Relaxed structures from a DFT study of Y on Al's site in Al2O3 (R-3c)

They can include metastable forms and reference structures, such as a clean host or a free molecule. Learned potentials proposed many of the starting structures, and made any amorphous part.

A periodic cell (Al75O114Y, charge +1, net moment 1 μB), relaxed in HSE06:
190
Lattice="4.7596 10.9917 -4.3321 7.1393 -9.6178 -4.3321 -11.8989 -1.374 -4.3321" pbc="T T T"
Al 0.022 0.007 -11.101
Al -0.029 -2.768 -10.616
Al -2.379 1.374 -10.596
Al 2.394 1.398 -10.614
O -3.126 -5.39 -9.752
O -3.138 -2.866 -9.791
O 1.488 0.016 -9.805
O 6.227 -0.016 -9.761
O -0.712 1.276 -9.757
O -3.104 2.856 -9.753
O 1.651 2.867 -9.753
O -0.929 4.131 -9.753
O -0.915 -4.115 -9.695
O 1.595 -2.895 -9.703
O 4.032 -1.255 -9.735
O -3.299 0.003 -9.748
O 4.035 1.25 -9.738
O -3.115 5.38 -9.741
O -0.689 -1.301 -9.649
Al 2.384 -1.43 -9.045
Al 0.024 -5.557 -8.913
Al -4.792 -5.509 -8.909
Al -2.441 -1.381 -8.903
Al 7.159 -1.392 -8.915
Al 4.76 2.748 -8.901
Al -4.756 2.754 -8.915
Al 0.007 2.797 -8.911
Al -2.383 6.863 -8.912
Al -2.454 -4.17 -8.45
Al 4.843 0.011 -8.48
Al 0.014 0.122 -8.476
Al -4.765 -8.245 -8.426
Al 2.453 -4.198 -8.45
Al -4.783 0.025 -8.421
Al 9.516 -0.001 -8.425
Al -2.383 4.121 -8.432
Al 2.381 4.134 -8.425
Al -4.761 8.238 -8.429
O -3.836 -9.613 -7.598
O -6.411 -8.364 -7.579
O -1.659 -8.36 -7.583
O 0.716 -6.851 -7.568
O -4.037 -6.76 -7.586
O -6.234 -5.509 -7.588
O -1.453 -5.492 -7.58
O 3.337 -5.537 -7.585
O 0.871 -4.489 -7.619
O -4.082 -4.25 -7.591
O 5.484 -4.24 -7.589
O -6.418 -2.634 -7.574
O -1.953 -2.644 -7.609
O 3.093 -2.617 -7.594
O 7.853 -2.641 -7.596
O 5.669 -1.376 -7.59
O 10.438 -1.376 -7.568
O -3.906 -1.316 -7.562
O 1.24 -1.014 -7.641
O -6.432 -0.106 -7.587
O -1.61 -0.133 -7.571
O 7.858 -0.114 -7.592
O -4.02 1.489 -7.587
O 5.489 1.483 -7.584
O 10.256 1.468 -7.559
O 0.738 1.55 -7.586
O -6.216 2.738 -7.592
O -1.457 2.75 -7.588
O 8.067 2.74 -7.579
O 3.299 2.765 -7.568
O -4.026 4.001 -7.599
O 0.724 4.033 -7.587
O 5.488 4.006 -7.578
O -6.42 5.601 -7.578
O -1.658 5.605 -7.581
O 3.102 5.603 -7.569
O -3.856 6.866 -7.553
O 0.92 6.871 -7.58
O -6.413 8.12 -7.568
O -1.662 8.12 -7.577
O -4.027 9.726 -7.589
O 3.23 0.005 -7.4
Y 0.035 -2.683 -7.066
Al -4.768 5.455 -6.763
Al -2.378 9.615 -6.771
Al -7.146 -6.876 -6.743
Al -2.388 -6.864 -6.742
Al 2.373 -6.892 -6.737
Al 4.759 -2.766 -6.744
Al -4.773 -2.743 -6.74
Al 9.493 -2.746 -6.748
Al -7.144 1.375 -6.74
Al -2.369 1.37 -6.736
Al 7.146 1.37 -6.736
Al 2.334 1.483 -6.67
Al 0.003 5.508 -6.743
Al 4.76 5.504 -6.745
Al 2.391 -9.623 -6.26
Al -4.768 -5.49 -6.264
Al 4.755 -5.51 -6.257
Al 7.117 -1.374 -6.27
Al -9.527 2.744 -6.259
Al -4.75 2.718 -6.273
Al -0.025 2.77 -6.259
Al 4.768 2.766 -6.259
Al -2.373 6.853 -6.271
Al 2.382 6.867 -6.263
Al 7.138 6.868 -6.257
Al 0.008 -5.548 -6.235
Al -7.149 -1.381 -6.245
Al -2.445 -1.36 -6.223
Al 2.446 -1.334 -6.149
O -5.469 4.199 -5.459
O 4.034 -9.737 -5.406
O 1.654 -8.152 -5.403
O 6.409 -8.136 -5.403
O -0.93 -6.89 -5.408
O 3.838 -6.882 -5.413
O -3.113 -5.605 -5.422
O 1.661 -5.629 -5.404
O 6.401 -5.616 -5.418
O -0.721 -4.065 -5.38
O -5.5 -4.013 -5.415
O 4.025 -4.011 -5.426
O -8.07 -2.755 -5.405
O -3.329 -2.751 -5.402
O 6.206 -2.755 -5.426
O 1.528 -2.699 -5.354
O -10.254 -1.494 -5.409
O -5.504 -1.49 -5.403
O 4.067 -1.477 -5.395
O -0.788 -1.441 -5.362
O -7.878 0.105 -5.415
O -3.122 0.127 -5.409
O 1.65 0.147 -5.378
O 6.405 0.119 -5.422
O -10.446 1.375 -5.419
O -5.687 1.358 -5.427
O -0.922 1.383 -5.415
O 3.839 1.38 -5.414
O -7.875 2.621 -5.423
O -3.102 2.631 -5.421
O 6.413 2.638 -5.419
O 1.631 2.662 -5.399
O -0.731 4.242 -5.419
O 4.027 4.234 -5.408
O -3.302 5.487 -5.416
O 1.453 5.501 -5.412
O 6.214 5.496 -5.417
O -0.735 6.757 -5.421
O 4.029 6.754 -5.412
O 1.659 8.35 -5.414
O 6.409 8.351 -5.407
O 3.836 9.613 -5.404
Al 4.759 -8.248 -4.574
Al -2.376 -4.125 -4.572
Al 2.386 -4.128 -4.558
Al -9.531 -0.003 -4.584
Al -4.77 -0.004 -4.57
Al -2.359 4.097 -4.572
Al 2.376 4.137 -4.565
Al 4.757 8.236 -4.586
Al -0.02 0.012 -4.544
Al 4.778 0.009 -4.547
Al 2.384 -6.877 -4.09
Al -4.764 -2.753 -4.09
Al 4.761 -2.751 -4.081
Al -0.004 -2.747 -4.12
Al -7.148 1.338 -4.094
Al -2.387 1.372 -4.083
Al -0.004 5.491 -4.096
Al 4.756 5.486 -4.095
Al 2.366 1.37 -4.048
O -6.217 -0.02 -3.252
O -1.64 2.851 -3.252
O 3.108 -5.39 -3.248
O 0.928 -4.118 -3.249
O -1.651 -2.865 -3.248
O 3.122 -2.864 -3.23
O -4.031 -1.267 -3.246
O 0.718 -1.259 -3.239
O -1.466 0.014 -3.226
O 3.298 -0.005 -3.24
O -4.034 1.251 -3.246
O 0.721 1.265 -3.231
O 3.103 2.86 -3.25
O 0.919 4.125 -3.246
O 3.107 5.39 -3.238
Al -2.377 -1.381 -2.41
Al 2.369 -1.383 -2.405
Al -0.003 2.748 -2.401
Al -0.008 -0.004 -1.914

A periodic cell (Al75O114Y), relaxed in HSE06:
190
Lattice="4.7596 10.9917 -4.3321 7.1393 -9.6178 -4.3321 -11.8989 -1.374 -4.3321" pbc="T T T"
Al 0.02 0.011 -11.083
Al 0.002 -2.746 -10.593
Al -2.377 1.38 -10.596
Al 2.395 1.396 -10.606
O -3.12 -5.386 -9.751
O -3.139 -2.864 -9.795
O 4.045 -1.259 -9.752
O -3.306 0.012 -9.752
O 1.47 0.034 -9.794
O -0.723 1.279 -9.751
O 4.045 1.266 -9.757
O -3.103 2.863 -9.753
O 1.652 2.872 -9.754
O -0.924 4.131 -9.752
O -0.903 -4.102 -9.684
O 1.63 -2.852 -9.684
O -0.72 -1.283 -9.684
O 6.227 -0.005 -9.746
O -3.109 5.385 -9.742
Al 0.036 -5.554 -8.911
Al -4.79 -5.505 -8.908
Al -2.446 -1.371 -8.911
Al 7.15 -1.381 -8.912
Al 2.417 -1.313 -8.911
Al 4.77 2.741 -8.898
Al -4.753 2.762 -8.912
Al 0.009 2.784 -8.908
Al -2.381 6.87 -8.907
Al -2.457 -4.164 -8.455
Al 2.46 -4.166 -8.455
Al 0.004 0.093 -8.455
Al -4.76 -8.242 -8.429
Al -4.789 0.031 -8.423
Al 4.803 0.015 -8.422
Al 9.521 0.003 -8.423
Al -2.376 4.127 -8.429
Al 2.387 4.125 -8.419
Al -4.756 8.246 -8.423
O -3.837 -9.609 -7.597
O -6.406 -8.356 -7.581
O -1.661 -8.353 -7.586
O 0.719 -6.86 -7.563
O -4.033 -6.755 -7.588
O -6.231 -5.504 -7.588
O -1.448 -5.481 -7.574
O 3.345 -5.531 -7.591
O 0.893 -4.515 -7.617
O -4.081 -4.248 -7.591
O 5.493 -4.236 -7.588
O -6.418 -2.63 -7.578
O -1.975 -2.632 -7.617
O 3.096 -2.633 -7.574
O 7.866 -2.639 -7.597
O 5.69 -1.382 -7.586
O 10.447 -1.37 -7.569
O -3.919 -1.31 -7.563
O 1.089 -1.09 -7.617
O -6.431 -0.1 -7.583
O -1.642 -0.122 -7.574
O 3.206 -0.068 -7.563
O 7.867 -0.108 -7.589
O -4.022 1.498 -7.587
O 0.743 1.541 -7.591
O 5.51 1.503 -7.583
O 10.258 1.48 -7.567
O -6.215 2.746 -7.589
O -1.452 2.754 -7.588
O 3.313 2.756 -7.578
O 8.073 2.75 -7.58
O -4.022 4.011 -7.597
O 0.731 4.032 -7.587
O 5.494 4.017 -7.577
O -6.412 5.612 -7.569
O -1.652 5.609 -7.581
O 3.101 5.598 -7.558
O -3.846 6.869 -7.567
O 0.922 6.872 -7.578
O -6.409 8.13 -7.569
O -1.654 8.126 -7.58
O -4.025 9.734 -7.589
Y 0.002 -2.746 -7.046
Al 9.505 -2.734 -6.751
Al -4.759 5.478 -6.751
Al -7.143 -6.87 -6.741
Al -2.385 -6.861 -6.739
Al 2.384 -6.886 -6.741
Al 4.76 -2.756 -6.739
Al -4.775 -2.738 -6.741
Al -7.143 1.38 -6.74
Al -2.368 1.38 -6.739
Al 2.397 1.387 -6.741
Al 7.148 1.379 -6.74
Al 0.003 5.504 -6.741
Al 4.764 5.505 -6.741
Al -2.378 9.613 -6.74
Al 2.389 -9.623 -6.254
Al -4.766 -5.488 -6.262
Al 4.761 -5.504 -6.262
Al -7.147 -1.374 -6.254
Al 7.118 -1.37 -6.274
Al -9.521 2.749 -6.264
Al -4.747 2.729 -6.274
Al 0.012 2.755 -6.262
Al 4.765 2.76 -6.254
Al -2.375 6.869 -6.264
Al 2.386 6.87 -6.256
Al 7.142 6.877 -6.256
Al 0.018 -5.564 -6.228
Al -2.447 -1.35 -6.228
Al 2.435 -1.323 -6.228
O -5.464 4.211 -5.462
O 4.037 -9.732 -5.408
O 1.664 -8.143 -5.404
O 6.415 -8.131 -5.41
O -0.927 -6.893 -5.406
O 3.848 -6.877 -5.417
O -3.111 -5.604 -5.42
O 1.67 -5.628 -5.401
O 6.408 -5.612 -5.42
O -0.72 -4.091 -5.352
O -5.498 -4.01 -5.417
O 4.034 -4.013 -5.42
O 6.211 -2.752 -5.422
O -8.066 -2.747 -5.408
O -3.327 -2.749 -5.401
O 1.528 -2.699 -5.352
O -10.251 -1.487 -5.412
O -5.502 -1.486 -5.404
O 4.058 -1.477 -5.406
O -0.801 -1.447 -5.353
O -7.876 0.111 -5.414
O -3.125 0.132 -5.406
O 1.664 0.139 -5.401
O 6.405 0.123 -5.425
O -10.442 1.379 -5.421
O -5.684 1.365 -5.425
O -0.916 1.379 -5.42
O 3.845 1.391 -5.404
O -7.871 2.628 -5.42
O -3.097 2.634 -5.422
O 6.415 2.648 -5.414
O 1.657 2.65 -5.417
O -0.718 4.235 -5.42
O 4.035 4.242 -5.408
O -3.289 5.488 -5.419
O 1.46 5.501 -5.41
O 6.219 5.505 -5.412
O -0.728 6.757 -5.421
O 4.034 6.761 -5.406
O 1.659 8.354 -5.412
O 6.411 8.358 -5.406
O 3.84 9.618 -5.406
Al 4.765 -8.244 -4.575
Al -2.378 -4.128 -4.562
Al 2.389 -4.116 -4.562
Al -9.529 0 -4.58
Al -4.769 -0.001 -4.566
Al -0.005 0.007 -4.562
Al 4.765 0.014 -4.566
Al -2.351 4.101 -4.576
Al 2.383 4.128 -4.575
Al 4.762 8.246 -4.575
Al 2.387 -6.87 -4.09
Al -4.762 -2.749 -4.09
Al 0.002 -2.746 -4.119
Al 4.759 -2.742 -4.087
Al -7.146 1.334 -4.09
Al -2.379 1.372 -4.087
Al 2.382 1.382 -4.09
Al 0.004 5.496 -4.097
Al 4.761 5.497 -4.091
O -6.212 -0.022 -3.251
O -1.632 2.853 -3.255
O 3.112 -5.384 -3.246
O 0.932 -4.115 -3.241
O -1.648 -2.867 -3.241
O 3.126 -2.86 -3.226
O -4.026 -1.265 -3.245
O 0.723 -1.256 -3.242
O -1.461 0.016 -3.226
O 3.299 0.003 -3.245
O -4.028 1.254 -3.246
O 0.732 1.267 -3.246
O 3.106 2.87 -3.248
O 0.926 4.127 -3.249
O 3.114 5.398 -3.235
Al -2.372 -1.378 -2.409
Al 2.375 -1.373 -2.409
Al 0.007 2.746 -2.409
Al -0.002 0 -1.924
